Relaxed surfaces of K4Bi3SbO12 (R3)

Miller indices refer to the conventional cell with roughly a = 5.6 Å, c = 36.8 Å. A slab's termination, or an adsorbate's site, needn't be the most stable one. Unless it was free, the lattice is the bulk crystal's, which may come from another functional.

A (0001) slab (3 Bi, 4 K, 12 O and 1 Sb atoms), relaxed in r2SCAN with the first 8 atoms held:
20
Lattice="5.6181 0 0 -2.8091 4.8655 0 0 0 26.7974" pbc="T T F"
O 2.223 0.041 11.606
O 4.471 1.904 11.606
O 1.733 2.92 11.606
K 0 0 12.983
K 2.809 1.622 13.93
O 0.576 1.516 15.324
O -1.784 3.608 15.324
O 1.208 4.606 15.324
K 0 0 7.954
O 1.09 1.938 9.167
O -1.676 2.953 9.167
O 0.586 4.84 9.167
Bi 2.809 1.622 10.326
Bi 0 3.244 10.44
Bi 0 3.244 16.447
Sb 0 0 16.532
O -0.546 1.568 17.658
O 1.724 3.609 17.658
O -1.178 4.554 17.658
K 2.809 1.622 18.824

A (0001) slab (3 Bi, 4 K, 12 O and 1 Sb atoms), relaxed in r2SCAN with the first 8 atoms held:
20
Lattice="5.6181 0 0 -2.8091 4.8655 0 0 0 26.805" pbc="T T F"
O -1.097 1.978 11.51
O 1.645 2.926 11.51
O -0.548 4.827 11.51
K 0 0 12.867
K 2.809 1.622 13.822
O 0.594 1.58 15.21
O -1.738 3.561 15.21
O 1.144 4.59 15.21
K 0 0 7.986
O 1.046 1.992 9.171
O -1.607 2.964 9.171
O 0.561 4.775 9.171
Bi 2.809 1.622 10.286
Sb 0 3.244 10.378
Bi 0 3.244 16.373
Bi 0 0 16.488
O -0.584 1.647 17.646
O 1.675 3.536 17.646
O -1.09 4.548 17.646
K 2.809 1.622 18.857
